Relaxed structures from a DFT study of these cases:
- a single Rh adatom on a free monolayer of MoS2, with one top S in 16 missing
- a 2-atom Rh cluster on a free monolayer of MoS2, with one top S in 16 missing
- a 3-atom Rh cluster on a free monolayer of MoS2, with one top S in 16 missing
- a 4-atom Rh cluster on a free monolayer of MoS2, with one top S in 16 missing
- a 5-atom Rh cluster on a free monolayer of MoS2, with one top S in 16 missing
- a 6-atom Rh cluster on a free monolayer of MoS2, with one top S in 16 missing

They can include metastable forms and reference structures, such as a clean host or a free molecule. Learned potentials proposed many of the starting structures, and made any amorphous part.

A slab (Mo16Rh4S31, net moment 2 μB), relaxed in r2SCAN+rVV10 with the first atom held:
51
Lattice="12.6927 0 0 -6.3464 10.9922 0 0 0 21.7" pbc="T T F"
S 1.587 0.916 2.052
S 4.779 0.914 2.009
S 7.929 0.914 2.009
S 3.183 3.688 2.015
S 6.354 3.678 2.009
S 9.525 3.688 2.015
S -1.575 6.414 2.03
S 1.591 6.414 2.03
S 4.757 6.432 2.002
S 7.951 6.432 2.002
S -3.18 9.179 2.037
S 0.008 9.17 2.035
S 3.196 9.179 2.038
S 11.122 0.917 2.052
S 0.008 3.649 2.06
S 6.354 9.186 2.09
Mo 6.354 7.311 3.54
Mo 0.008 1.825 3.604
Mo 6.355 1.846 3.571
Mo 3.222 1.855 3.567
Mo 9.486 1.855 3.567
Mo -1.591 4.586 3.595
Mo 1.607 4.586 3.595
Mo 4.782 4.594 3.57
Mo 7.926 4.594 3.57
Mo -3.162 7.34 3.584
Mo 0.008 7.336 3.588
Mo 3.178 7.34 3.585
Mo -4.75 10.091 3.602
Mo -1.574 10.095 3.591
Mo 1.59 10.095 3.591
Mo 4.766 10.092 3.602
S 4.791 0.936 5.138
S 7.918 0.936 5.138
S 3.207 3.679 5.13
S 6.354 3.68 5.131
S 9.501 3.678 5.13
S -1.574 6.422 5.14
S 1.589 6.422 5.141
S 0.008 9.171 5.142
S 1.731 0.941 5.193
S 10.978 0.941 5.193
S 0.008 3.683 5.193
S 4.736 6.442 5.158
S 7.972 6.442 5.157
S -3.174 9.146 5.172
S 3.19 9.147 5.172
Rh 6.354 7.942 5.974
Rh -5.062 10.035 6.28
Rh 5.079 10.035 6.28
Rh 0.008 1.598 6.368

A slab (Mo16Rh4S31, net moment 4 μB), relaxed in r2SCAN+rVV10 with the first atom held:
51
Lattice="12.6927 0 0 -6.3464 10.9922 0 0 0 21.7" pbc="T T F"
S 1.587 0.916 2.052
S 4.763 0.916 2.068
S 7.926 0.912 2.07
S 11.105 0.9 2.058
S -0.006 3.66 2.061
S 3.173 3.656 2.068
S 6.342 3.65 2.068
S 9.509 3.654 2.067
S -1.594 6.409 2.06
S 1.58 6.407 2.061
S 4.754 6.4 2.052
S 7.921 6.407 2.055
S -3.18 9.162 2.055
S -0.003 9.163 2.067
S 3.179 9.157 2.058
S 6.351 9.15 2.09
Mo 0 1.823 3.621
Mo 3.181 1.823 3.623
Mo 6.344 1.826 3.638
Mo 9.507 1.819 3.623
Mo -1.595 4.575 3.618
Mo 1.583 4.574 3.618
Mo 4.765 4.566 3.624
Mo 7.915 4.567 3.622
Mo -3.188 7.329 3.615
Mo -0.006 7.327 3.618
Mo 3.174 7.321 3.621
Mo 6.326 7.316 3.589
Mo -4.765 10.088 3.589
Mo -1.59 10.087 3.622
Mo 1.585 10.082 3.623
Mo 4.77 10.061 3.595
S 1.563 0.909 5.189
S 4.755 0.911 5.191
S 7.934 0.908 5.19
S 11.129 0.908 5.189
S -0.006 3.665 5.171
S 3.171 3.657 5.174
S 6.342 3.66 5.191
S 9.511 3.657 5.173
S -1.593 6.408 5.168
S 1.576 6.405 5.171
S 4.747 6.425 5.19
S 7.93 6.431 5.182
S -3.198 9.142 5.182
S 3.184 9.133 5.189
S -0.005 9.16 5.173
Rh 6.336 7.677 6.289
Rh -5.074 9.898 6.289
Rh 5.057 9.896 6.276
Rh 6.371 9.14 8.265

A slab (Mo16Rh4S31), relaxed in r2SCAN+rVV10 with the first atom held:
51
Lattice="12.6927 0 0 -6.3464 10.9922 0 0 0 21.7" pbc="T T F"
S 1.587 0.916 2.052
S 6.342 9.166 1.964
S 4.763 0.926 2.081
S 7.923 0.926 2.081
S 11.098 0.914 2.055
S -0.004 3.669 2.072
S 3.176 3.667 2.079
S 6.343 3.663 2.081
S 9.509 3.667 2.08
S -1.591 6.419 2.072
S 1.584 6.419 2.073
S 4.765 6.419 2.055
S 7.92 6.419 2.054
S -3.18 9.173 2.052
S -0.003 9.173 2.079
S 3.175 9.174 2.055
Mo 6.343 7.405 3.545
Mo -4.823 10.048 3.54
Mo 4.818 10.047 3.546
Mo -0.004 1.815 3.617
Mo 3.182 1.828 3.632
Mo 6.343 1.838 3.65
Mo 9.503 1.827 3.633
Mo -1.595 4.584 3.63
Mo 1.587 4.584 3.63
Mo 4.772 4.58 3.632
Mo 7.913 4.581 3.633
Mo -3.197 7.346 3.617
Mo -0.004 7.34 3.63
Mo 3.189 7.346 3.618
Mo -1.594 10.098 3.632
Mo 1.586 10.099 3.633
S 1.556 0.879 5.18
S 4.752 0.92 5.203
S 7.933 0.92 5.204
S 11.131 0.881 5.183
S -0.004 3.66 5.174
S 3.173 3.668 5.185
S 6.342 3.675 5.203
S 9.512 3.668 5.185
S -1.599 6.424 5.174
S 1.591 6.423 5.174
S 4.778 6.462 5.182
S 7.907 6.464 5.183
S -3.229 9.165 5.181
S -0.004 9.171 5.185
S 3.219 9.164 5.183
Rh 6.343 7.694 6.305
Rh -5.075 9.903 6.304
Rh 5.065 9.905 6.308
Rh 6.342 9.167 8.248

A slab (Mo16Rh4S31, net moment 4 μB), relaxed in r2SCAN+rVV10 with the first atom held:
51
Lattice="12.6927 0 0 -6.3464 10.9922 0 0 0 21.7" pbc="T T F"
S 1.587 0.916 2.052
S 4.714 6.423 1.822
S 6.357 3.685 1.922
S 7.991 6.447 1.888
S 3.165 9.214 1.922
S 6.374 9.247 1.889
S 4.767 0.969 1.983
S 7.956 0.967 1.989
S 11.126 0.983 1.977
S -0.007 3.696 2.02
S 3.157 3.679 1.984
S 9.556 3.701 1.976
S 1.559 6.445 1.984
S 0.017 9.194 1.983
S -1.618 6.468 2.051
S -3.191 9.186 2.057
Mo 6.323 7.351 3.291
Mo 6.364 1.891 3.531
Mo 9.536 1.878 3.548
Mo 4.789 4.632 3.469
Mo 7.921 4.636 3.456
Mo 3.199 7.383 3.469
Mo -1.527 10.147 3.545
Mo 1.614 10.117 3.53
Mo 4.771 10.091 3.457
Mo -0.002 1.859 3.577
Mo 3.199 1.866 3.567
Mo -1.596 4.62 3.577
Mo 1.594 4.621 3.551
Mo -3.251 7.328 3.582
Mo 0.01 7.388 3.568
Mo -4.831 10.063 3.583
S 4.89 6.528 5
S 11.129 0.879 5.088
S 4.802 0.985 5.11
S 7.951 0.963 5.089
S 0.009 3.706 5.12
S 3.222 3.739 5.075
S 6.381 3.791 5.056
S 9.468 3.756 5.088
S 1.644 6.472 5.075
S -3.095 9.241 5.068
S 0.05 9.218 5.109
S 3.267 9.182 5.055
S 1.593 0.969 5.164
S -1.569 6.446 5.164
Rh 7.493 6.506 5.426
Rh 6.181 8.777 5.428
Rh -3.115 7.562 6.462
Rh -4.561 10.064 6.462
S 7.423 7.986 7.384

A slab (Mo16Rh4S31, net moment 2 μB), relaxed in PBEsol with the first atom held:
51
Lattice="12.6927 0 0 -6.3464 10.9922 0 0 0 21.7" pbc="T T F"
S 1.587 0.916 2.052
S 4.78 0.908 2.013
S 7.925 0.908 2.013
S 3.181 3.688 2.02
S 6.353 3.675 2.014
S 9.524 3.688 2.02
S -1.575 6.407 2.039
S 1.588 6.407 2.039
S 4.75 6.425 2.001
S 7.955 6.425 2.001
S -3.177 9.173 2.04
S 0.006 9.165 2.043
S 3.189 9.173 2.04
S 11.118 0.916 2.052
S 0.006 3.646 2.067
S 6.353 9.186 2.095
Mo 6.353 7.298 3.525
Mo 0.006 1.822 3.597
Mo 6.353 1.842 3.567
Mo 3.223 1.854 3.561
Mo 9.482 1.854 3.561
Mo -1.592 4.58 3.597
Mo 1.605 4.58 3.597
Mo 4.781 4.593 3.567
Mo 7.924 4.592 3.567
Mo -3.163 7.336 3.582
Mo 0.006 7.33 3.589
Mo 3.176 7.336 3.582
Mo -4.741 10.09 3.594
Mo -1.576 10.091 3.591
Mo 1.589 10.091 3.591
Mo 4.753 10.09 3.593
S 4.789 0.935 5.126
S 7.916 0.935 5.126
S 3.209 3.674 5.119
S 6.353 3.676 5.12
S 9.496 3.674 5.119
S -1.576 6.417 5.132
S 1.589 6.417 5.132
S 4.739 6.444 5.144
S 7.966 6.444 5.144
S 0.006 9.167 5.133
S 1.739 0.937 5.173
S 10.966 0.937 5.173
S 0.006 3.666 5.189
S -3.181 9.143 5.164
S 3.193 9.143 5.164
Rh 6.352 7.942 5.94
Rh -5.065 10.033 6.247
Rh 5.078 10.033 6.247
Rh 0.006 1.582 6.326

A slab (Mo16Rh4S31, net moment 2 μB), relaxed in rev-vdW-DF2 with the first atom held:
51
Lattice="12.6927 0 0 -6.3464 10.9922 0 0 0 21.7" pbc="T T F"
S 1.587 0.916 2.052
S 4.779 0.916 1.996
S 7.934 0.917 1.997
S 3.185 3.692 2.004
S 6.357 3.684 1.996
S 9.528 3.691 2.005
S -1.575 6.417 2.021
S 1.596 6.418 2.021
S 4.761 6.437 1.994
S 7.952 6.437 1.994
S -3.182 9.183 2.034
S 0.011 9.174 2.024
S 3.203 9.184 2.034
S 11.125 0.917 2.053
S 0.01 3.649 2.053
S 6.357 9.192 2.088
Mo 6.357 7.314 3.547
Mo 0.011 1.832 3.615
Mo 6.357 1.85 3.567
Mo 3.227 1.861 3.569
Mo 9.486 1.861 3.571
Mo -1.589 4.589 3.598
Mo 1.61 4.589 3.597
Mo 4.786 4.598 3.57
Mo 7.927 4.598 3.571
Mo -3.159 7.343 3.59
Mo 0.01 7.339 3.588
Mo 3.18 7.343 3.589
Mo -4.747 10.092 3.618
Mo -1.571 10.1 3.593
Mo 1.592 10.1 3.593
Mo 4.768 10.092 3.618
S 3.211 3.684 5.143
S 6.357 3.681 5.143
S 9.502 3.685 5.144
S 4.797 0.942 5.15
S 7.915 0.942 5.151
S 1.744 0.951 5.208
S 10.97 0.951 5.209
S 0.011 3.693 5.212
S -1.568 6.425 5.155
S 1.589 6.424 5.154
S 4.735 6.44 5.173
S 7.979 6.44 5.173
S -3.161 9.147 5.191
S 3.182 9.147 5.191
S 0.01 9.173 5.155
Rh 6.357 7.944 5.998
Rh -5.05 10.04 6.313
Rh 5.071 10.04 6.314
Rh 0.011 1.608 6.393

A slab (Mo16Rh4S31, net moment 2 μB), relaxed in PBEsol with the first atom held:
51
Lattice="12.6927 0 0 -6.3464 10.9922 0 0 0 21.7" pbc="T T F"
S 1.587 0.916 2.052
S 11.099 0.942 2.024
S 7.922 6.42 2.049
S -3.183 9.17 2.048
S 3.149 9.158 2.024
S 6.336 9.169 2.044
S 4.757 0.927 2.067
S 7.916 0.929 2.055
S -0.004 3.67 2.056
S 3.177 3.666 2.069
S 6.338 3.666 2.067
S 9.505 3.672 2.06
S -1.594 6.42 2.054
S 1.583 6.418 2.056
S 4.762 6.417 2.052
S -0.011 9.174 2.06
Mo 4.735 10.094 3.521
Mo 0 1.824 3.601
Mo 3.179 1.83 3.616
Mo 6.341 1.839 3.624
Mo 9.5 1.83 3.602
Mo -1.596 4.584 3.603
Mo 1.585 4.584 3.604
Mo 4.768 4.581 3.617
Mo 7.915 4.582 3.612
Mo -3.192 7.342 3.602
Mo -0.005 7.339 3.604
Mo 3.182 7.337 3.601
Mo 6.351 7.356 3.561
Mo -4.779 10.063 3.561
Mo -1.595 10.096 3.612
Mo 1.581 10.099 3.602
S 11.124 0.901 5.143
S -0.004 3.669 5.144
S 9.511 3.665 5.148
S -1.59 6.417 5.145
S 1.583 6.418 5.144
S -0.002 9.172 5.148
S 3.197 9.157 5.144
S 1.559 0.889 5.166
S 4.754 0.921 5.173
S 7.931 0.921 5.165
S 3.169 3.669 5.156
S 6.342 3.671 5.173
S 7.936 6.44 5.174
S 4.771 6.454 5.167
S -3.193 9.149 5.174
Rh 5.093 9.887 6.159
Rh 6.384 7.671 6.27
Rh -5.035 9.877 6.269
Rh 6.313 9.183 8.149

A slab (Mo16Rh4S31), relaxed in rev-vdW-DF2 with the first atom held:
51
Lattice="12.6927 0 0 -6.3464 10.9922 0 0 0 21.7" pbc="T T F"
S 1.587 0.916 2.052
S 6.343 9.168 1.962
S 4.763 0.924 2.078
S 7.923 0.926 2.077
S 11.099 0.914 2.054
S -0.003 3.671 2.07
S 3.173 3.67 2.076
S 6.345 3.666 2.078
S 9.508 3.67 2.077
S -1.59 6.419 2.068
S 1.584 6.419 2.07
S 4.765 6.42 2.051
S 7.918 6.415 2.053
S -3.178 9.18 2.053
S -0.006 9.176 2.078
S 3.175 9.177 2.054
Mo -0.005 1.815 3.626
Mo 3.182 1.83 3.64
Mo 9.503 1.829 3.642
Mo -1.595 4.585 3.638
Mo 1.588 4.585 3.641
Mo 4.771 4.582 3.641
Mo 7.914 4.582 3.646
Mo -3.199 7.348 3.621
Mo -0.004 7.341 3.638
Mo 3.19 7.349 3.625
Mo 6.343 7.404 3.552
Mo -4.822 10.05 3.552
Mo 4.818 10.048 3.556
Mo -1.593 10.1 3.647
Mo 1.586 10.1 3.643
Mo 6.343 1.84 3.656
S 1.559 0.89 5.205
S 4.754 0.926 5.224
S 7.931 0.923 5.224
S 11.127 0.889 5.207
S -0.006 3.661 5.195
S 3.175 3.668 5.205
S 6.34 3.673 5.224
S 9.514 3.668 5.207
S -1.602 6.426 5.193
S 1.591 6.427 5.195
S 4.772 6.458 5.204
S 7.912 6.464 5.205
S -3.224 9.16 5.206
S -0.002 9.169 5.208
S 3.212 9.163 5.207
Rh 6.34 7.689 6.329
Rh -5.071 9.91 6.33
Rh 5.056 9.911 6.335
Rh 6.344 9.166 8.259

A slab (Mo16Rh5S31, net moment 1 μB), relaxed in r2SCAN+rVV10 with the first atom held:
52
Lattice="12.6927 0 0 -6.3464 10.9922 0 0 0 21.7" pbc="T T F"
S 1.587 0.916 2.052
S -1.592 6.359 2.049
S -3.157 9.129 2.005
S -0.006 9.137 2.039
S 3.148 9.131 2.011
S 6.338 9.153 2.047
S 4.76 0.921 2.077
S 7.92 0.922 2.078
S 11.094 0.913 2.056
S -0.006 3.631 2.082
S 3.188 3.64 2.106
S 9.492 3.637 2.108
S 6.338 3.652 2.122
S 1.581 6.36 2.05
S 4.804 6.396 2.123
S 7.872 6.397 2.121
Mo -4.742 10.026 3.532
Mo 4.735 10.026 3.542
Mo -0.005 1.786 3.628
Mo -1.593 4.548 3.638
Mo 1.581 4.548 3.638
Mo -3.168 7.297 3.598
Mo -0.005 7.296 3.599
Mo 3.157 7.297 3.602
Mo -1.583 10.063 3.596
Mo 1.572 10.064 3.596
Mo 3.176 1.79 3.652
Mo 6.339 1.811 3.664
Mo 9.505 1.787 3.653
Mo 4.761 4.549 3.684
Mo 7.919 4.549 3.681
Mo 6.339 7.409 3.669
S -3.178 9.115 5.133
S -0.007 9.131 5.149
S 3.159 9.116 5.137
S 1.539 0.794 5.168
S 11.141 0.8 5.173
S 4.752 0.866 5.201
S 7.926 0.866 5.202
S -0.006 3.628 5.183
S 3.152 3.625 5.214
S 6.34 3.632 5.243
S 9.526 3.627 5.213
S -1.585 6.395 5.168
S 1.571 6.394 5.169
S 4.736 6.452 5.207
S 7.943 6.451 5.205
Rh -5.086 9.702 6.222
Rh 5.066 9.703 6.229
Rh 5.139 7.439 7.149
Rh 7.543 7.441 7.145
Rh 6.339 9.241 8.396

A slab (Mo16Rh5S31, net moment 3 μB), relaxed in r2SCAN+rVV10 with the first atom held:
52
Lattice="12.6927 0 0 -6.3464 10.9922 0 0 0 21.7" pbc="T T F"
S 1.587 0.916 2.052
S 4.763 0.892 2.098
S 7.927 0.904 2.111
S 11.099 0.921 2.07
S 3.161 3.632 2.077
S 6.359 3.628 2.089
S 9.5 3.648 2.103
S -0.012 3.658 2.08
S -1.601 6.397 2.097
S 1.549 6.386 2.09
S 4.775 6.383 2.07
S 7.927 6.393 2.1
S -3.155 9.128 2.07
S -0.012 9.14 2.119
S 6.369 9.131 2.103
S 3.18 9.156 2.091
Mo -0.005 1.825 3.629
Mo 3.174 1.803 3.642
Mo 4.761 4.529 3.624
Mo 1.578 4.552 3.644
Mo 3.161 7.264 3.612
Mo 6.35 7.304 3.635
Mo -4.736 10.076 3.576
Mo 1.567 10.075 3.645
Mo 4.814 10.097 3.607
Mo 6.334 1.814 3.667
Mo 9.517 1.822 3.664
Mo -1.599 4.562 3.651
Mo 7.915 4.559 3.667
Mo -3.188 7.308 3.658
Mo -0.026 7.303 3.672
Mo -1.601 10.066 3.662
S 3.286 9.158 5.073
S 1.539 0.907 5.203
S 4.744 0.898 5.22
S 11.138 0.913 5.223
S -0.009 3.647 5.195
S 3.171 3.637 5.191
S 6.329 3.644 5.215
S 9.513 3.654 5.215
S 4.77 6.341 5.168
S -1.611 6.376 5.214
S 1.561 6.375 5.233
S -3.208 9.11 5.231
S 7.929 0.937 5.258
S 7.917 6.429 5.25
S -0.047 9.113 5.268
Rh -5.353 9.743 5.997
Rh 6.185 7.603 6.335
Rh 1.79 9.904 6.432
Rh 4.874 9.864 6.391
Rh 3.269 7.479 6.498

A slab (Mo16Rh5S31, net moment 1 μB), relaxed in r2SCAN+rVV10 with the first atom held:
52
Lattice="12.6927 0 0 -6.3464 10.9922 0 0 0 21.7" pbc="T T F"
S 1.587 0.916 2.052
S 4.757 0.919 2.017
S 7.968 0.919 2.018
S 6.363 3.649 2.001
S 3.15 3.651 2.046
S 9.576 3.651 2.047
S 4.764 6.406 2.048
S 7.962 6.406 2.048
S 0.015 9.13 2.046
S 11.137 0.915 2.054
S 0.016 3.682 2.092
S -1.564 6.418 2.111
S 1.598 6.419 2.111
S -3.155 9.146 2.051
S 3.188 9.145 2.054
S 6.362 9.155 2.175
Mo 0.016 1.833 3.629
Mo 3.186 1.825 3.611
Mo 6.362 1.823 3.564
Mo 9.539 1.825 3.613
Mo 4.761 4.529 3.577
Mo 7.965 4.53 3.578
Mo -3.161 7.324 3.616
Mo 3.196 7.324 3.618
Mo 6.363 7.262 3.611
Mo -4.701 10.095 3.612
Mo -1.546 10.095 3.589
Mo 1.577 10.094 3.589
Mo 4.733 10.094 3.614
Mo -1.581 4.576 3.653
Mo 1.613 4.577 3.652
Mo 0.017 7.351 3.67
S 4.794 0.928 5.143
S 7.929 0.928 5.143
S 6.363 3.62 5.123
S 1.572 0.915 5.196
S 11.153 0.915 5.197
S 3.206 3.641 5.174
S 9.519 3.642 5.175
S 0.017 3.666 5.194
S 4.856 6.297 5.157
S 7.869 6.296 5.159
S 0.015 9.202 5.174
S -3.108 9.263 5.175
S 3.137 9.267 5.179
S -1.593 6.422 5.266
S 1.627 6.422 5.266
Rh -5.111 9.777 6.204
Rh 5.142 9.773 6.209
Rh -3.469 7.465 6.375
Rh 3.508 7.471 6.375
Rh 6.364 7.542 6.407

A slab (Mo16Rh5S31, net moment 3 μB), relaxed in r2SCAN+rVV10 with the first atom held:
52
Lattice="12.6927 0 0 -6.3464 10.9922 0 0 0 21.7" pbc="T T F"
S 1.587 0.916 2.052
S 11.101 1.017 1.942
S 3.097 9.137 1.943
S 4.762 0.942 2.04
S 7.926 0.936 2.039
S -0.016 3.715 2.04
S 3.162 3.685 2.043
S 6.34 3.672 2.039
S 9.508 3.696 2.048
S 1.548 6.425 2.04
S -0.02 9.177 2.048
S 6.356 9.171 2.021
S -1.619 6.446 2.079
S 4.773 6.438 2.052
S 7.885 6.465 2.107
S -3.229 9.199 2.107
Mo 4.697 10.128 3.375
Mo 6.345 1.849 3.606
Mo 9.528 1.846 3.582
Mo 0.004 1.865 3.57
Mo 3.183 1.852 3.6
Mo -1.606 4.605 3.619
Mo 1.574 4.603 3.604
Mo 4.761 4.586 3.598
Mo 7.912 4.572 3.606
Mo -3.173 7.343 3.629
Mo 3.16 7.332 3.571
Mo -0.017 7.356 3.619
Mo 6.271 7.41 3.637
Mo -4.854 10.125 3.637
Mo -1.576 10.122 3.605
Mo 1.592 10.086 3.582
S 11.179 0.843 5.095
S 7.952 0.921 5.141
S 3.287 9.158 5.096
S 4.761 0.944 5.165
S 1.575 1 5.198
S -0.009 3.679 5.152
S 3.168 3.684 5.151
S 6.335 3.673 5.164
S 9.511 3.658 5.16
S 1.582 6.436 5.152
S 4.696 6.402 5.198
S 7.895 6.411 5.162
S -3.178 9.217 5.162
S 0.014 9.194 5.16
S -1.536 6.398 5.284
Rh 5.758 9.516 5.572
Rh -3.285 7.408 6.442
Rh 6.389 7.274 6.523
Rh -4.678 10.09 6.523
Rh 7.735 8.374 8.196

A slab (Mo16Rh5S31, net moment 1 μB), relaxed in PBEsol with the first atom held:
52
Lattice="12.6927 0 0 -6.3464 10.9922 0 0 0 21.7" pbc="T T F"
S 1.587 0.916 2.052
S 4.759 0.878 2.114
S 7.925 0.895 2.12
S 11.089 0.923 2.074
S 3.151 3.61 2.086
S 6.365 3.607 2.102
S 9.496 3.64 2.12
S -0.013 3.654 2.093
S 4.778 6.349 2.067
S -1.603 6.387 2.112
S 1.535 6.365 2.086
S 7.927 6.372 2.113
S -3.146 9.112 2.074
S -0.018 9.129 2.119
S 3.174 9.15 2.086
S 6.364 9.113 2.126
Mo -0.01 1.816 3.626
Mo 3.166 1.788 3.65
Mo 4.751 4.499 3.623
Mo 3.15 7.237 3.568
Mo 6.344 7.274 3.639
Mo -4.725 10.074 3.56
Mo 1.55 10.06 3.638
Mo 4.809 10.1 3.604
Mo 6.335 1.794 3.672
Mo 9.512 1.814 3.673
Mo 1.583 4.541 3.651
Mo 7.913 4.545 3.68
Mo -1.6 4.554 3.659
Mo -3.191 7.299 3.663
Mo -0.021 7.296 3.67
Mo -1.607 10.052 3.668
S 3.272 9.107 5.011
S 1.525 0.894 5.199
S 4.741 0.882 5.216
S 11.129 0.896 5.209
S -0.007 3.636 5.189
S 3.168 3.619 5.19
S 6.321 3.623 5.211
S 9.513 3.645 5.216
S 4.767 6.309 5.153
S -1.605 6.372 5.211
S 7.904 6.42 5.244
S -3.222 9.098 5.231
S 7.934 0.919 5.27
S 1.563 6.375 5.257
S -0.037 9.111 5.26
Rh -5.418 9.712 5.913
Rh 6.157 7.577 6.336
Rh 3.294 7.445 6.396
Rh 4.818 9.85 6.37
Rh 1.821 9.902 6.384

A slab (Mo16Rh5S31, net moment 1 μB), relaxed in rev-vdW-DF2 with the first atom held:
52
Lattice="12.6927 0 0 -6.3464 10.9922 0 0 0 21.7" pbc="T T F"
S 1.587 0.916 2.052
S 4.763 0.891 2.102
S 7.927 0.9 2.118
S 11.097 0.922 2.075
S 3.158 3.624 2.075
S 6.365 3.619 2.092
S 9.502 3.65 2.11
S -0.012 3.66 2.086
S -1.599 6.399 2.105
S 1.54 6.379 2.079
S 4.785 6.368 2.065
S 7.927 6.39 2.108
S -3.153 9.127 2.073
S -0.007 9.141 2.115
S 6.369 9.129 2.122
S 3.181 9.163 2.09
Mo -0.006 1.825 3.642
Mo 4.755 4.514 3.634
Mo 3.153 7.249 3.585
Mo -4.729 10.08 3.591
Mo 4.819 10.101 3.633
Mo 3.171 1.8 3.658
Mo 6.336 1.806 3.683
Mo 9.514 1.824 3.683
Mo -1.597 4.565 3.67
Mo 1.585 4.553 3.659
Mo 7.917 4.556 3.687
Mo -3.187 7.31 3.675
Mo -0.017 7.306 3.683
Mo 6.349 7.297 3.66
Mo -1.603 10.065 3.676
Mo 1.557 10.07 3.662
S 3.274 9.11 5.059
S 1.536 0.917 5.236
S 4.742 0.892 5.247
S 11.129 0.913 5.242
S -0.003 3.648 5.221
S 3.17 3.632 5.218
S 6.325 3.637 5.241
S 9.515 3.655 5.247
S 4.763 6.326 5.183
S -1.602 6.382 5.243
S 7.935 0.939 5.303
S 1.558 6.375 5.291
S 7.913 6.423 5.274
S -3.204 9.107 5.268
S -0.043 9.121 5.294
Rh -5.404 9.726 5.984
Rh 6.163 7.581 6.411
Rh 3.287 7.457 6.485
Rh 1.816 9.914 6.461
Rh 4.819 9.864 6.452

A slab (Mo16Rh5S31, net moment 3 μB), relaxed in PBEsol with the first atom held:
52
Lattice="12.6927 0 0 -6.3464 10.9922 0 0 0 21.7" pbc="T T F"
S 1.587 0.916 2.052
S 11.098 1.028 1.936
S 3.081 9.127 1.936
S 4.757 0.939 2.038
S 7.926 0.93 2.041
S -0.025 3.717 2.043
S 3.159 3.683 2.047
S 6.333 3.67 2.038
S 1.537 6.422 2.043
S 6.361 9.162 2.022
S 9.509 3.69 2.051
S -1.623 6.443 2.084
S 4.769 6.427 2.052
S 7.878 6.459 2.112
S -3.233 9.2 2.112
S -0.019 9.172 2.051
Mo 4.687 10.128 3.346
Mo 3.179 1.849 3.595
Mo 6.341 1.845 3.594
Mo 9.527 1.84 3.578
Mo 0.002 1.863 3.561
Mo -1.611 4.603 3.618
Mo 1.568 4.601 3.597
Mo 4.757 4.583 3.595
Mo 7.909 4.56 3.597
Mo -3.177 7.341 3.627
Mo 3.156 7.326 3.561
Mo -0.023 7.353 3.618
Mo 6.259 7.402 3.633
Mo -4.859 10.131 3.632
Mo -1.572 10.122 3.597
Mo 1.592 10.081 3.578
S 11.187 0.824 5.071
S 4.761 0.944 5.149
S 7.946 0.919 5.126
S -0.011 3.677 5.139
S 3.161 3.681 5.14
S 6.332 3.665 5.15
S 9.506 3.651 5.147
S 1.579 6.431 5.139
S 7.889 6.395 5.137
S -3.171 9.222 5.137
S 0.014 9.193 5.147
S 3.303 9.152 5.071
S 1.571 0.996 5.19
S 4.691 6.401 5.19
S -1.555 6.404 5.274
Rh 5.719 9.533 5.548
Rh -3.317 7.421 6.413
Rh 6.391 7.293 6.463
Rh -4.698 10.07 6.463
Rh 7.7 8.389 8.157

A slab (Mo16Rh5S31, net moment 3 μB), relaxed in rev-vdW-DF2 with the first atom held:
52
Lattice="12.6927 0 0 -6.3464 10.9922 0 0 0 21.7" pbc="T T F"
S 1.587 0.916 2.052
S 11.1 1.022 1.936
S 3.094 9.137 1.937
S 4.761 0.944 2.036
S 7.923 0.94 2.035
S -0.019 3.719 2.038
S 3.159 3.688 2.04
S 6.34 3.675 2.035
S 9.507 3.701 2.045
S 1.545 6.428 2.039
S -0.023 9.179 2.045
S 6.36 9.17 2.026
S 4.774 6.441 2.052
S -1.625 6.452 2.081
S 7.883 6.468 2.119
S -3.232 9.201 2.119
Mo 4.693 10.132 3.381
Mo 9.527 1.848 3.589
Mo 0.003 1.868 3.577
Mo 3.181 1.855 3.609
Mo 6.343 1.851 3.615
Mo -1.608 4.608 3.63
Mo 1.572 4.606 3.613
Mo 4.76 4.588 3.606
Mo 7.911 4.569 3.618
Mo 3.159 7.335 3.58
Mo -0.019 7.359 3.631
Mo -1.573 10.127 3.618
Mo 1.592 10.088 3.588
Mo -3.173 7.346 3.654
Mo 6.264 7.412 3.658
Mo -4.858 10.132 3.658
S 11.179 0.845 5.115
S 3.286 9.161 5.116
S 7.951 0.923 5.16
S 1.575 1.012 5.223
S 4.76 0.95 5.188
S -0.01 3.681 5.173
S 3.167 3.688 5.173
S 6.33 3.674 5.187
S 9.511 3.656 5.182
S 1.581 6.438 5.174
S 4.688 6.398 5.223
S 7.891 6.401 5.185
S -3.17 9.229 5.185
S 0.018 9.198 5.182
S -1.532 6.397 5.308
Rh 5.747 9.524 5.594
Rh -3.289 7.413 6.483
Rh 6.385 7.281 6.558
Rh -4.684 10.092 6.558
Rh 7.725 8.382 8.256

A slab (Mo16Rh6S31, net moment 2 μB), relaxed in r2SCAN+rVV10 with the first atom held:
53
Lattice="12.6927 0 0 -6.3464 10.9922 0 0 0 21.7" pbc="T T F"
S 1.587 0.916 2.052
S 11.079 0.928 2.012
S -0.004 3.637 2.048
S -1.543 6.356 2.018
S 1.58 6.383 2.047
S 7.887 6.369 2.032
S 3.122 9.131 2.012
S -3.185 9.175 2.032
S 6.309 9.151 2.045
S 4.755 0.909 2.096
S 7.908 0.899 2.082
S 3.179 3.63 2.074
S 6.323 3.625 2.096
S 9.506 3.628 2.068
S 4.734 6.365 2.052
S -0.003 9.143 2.068
Mo -3.133 7.274 3.515
Mo 4.706 10.076 3.509
Mo -0.013 1.807 3.602
Mo 9.508 1.795 3.626
Mo -1.586 4.545 3.613
Mo 7.925 4.527 3.607
Mo 1.583 4.551 3.612
Mo 0.004 7.298 3.613
Mo 3.162 7.305 3.601
Mo 6.279 7.337 3.576
Mo -4.828 10.084 3.576
Mo -1.572 10.064 3.607
Mo 1.586 10.058 3.626
Mo 3.167 1.816 3.657
Mo 6.333 1.809 3.665
Mo 4.744 4.547 3.657
S 7.905 6.484 5.024
S -3.276 9.102 5.024
S 1.544 0.878 5.199
S 7.935 0.884 5.199
S 11.145 0.884 5.186
S 0.002 3.634 5.162
S 3.144 3.65 5.201
S 9.555 3.619 5.218
S -1.555 6.363 5.209
S 1.587 6.379 5.162
S 4.744 6.422 5.198
S 0.029 9.106 5.218
S 3.194 9.096 5.186
S 4.74 0.919 5.264
S 6.307 3.632 5.264
Rh 5.435 9.655 5.847
Rh 7.967 4.845 6.389
Rh 6.514 7.479 6.361
Rh -4.833 9.809 6.361
Rh -1.826 9.867 6.389
Rh -3.28 7.359 6.456
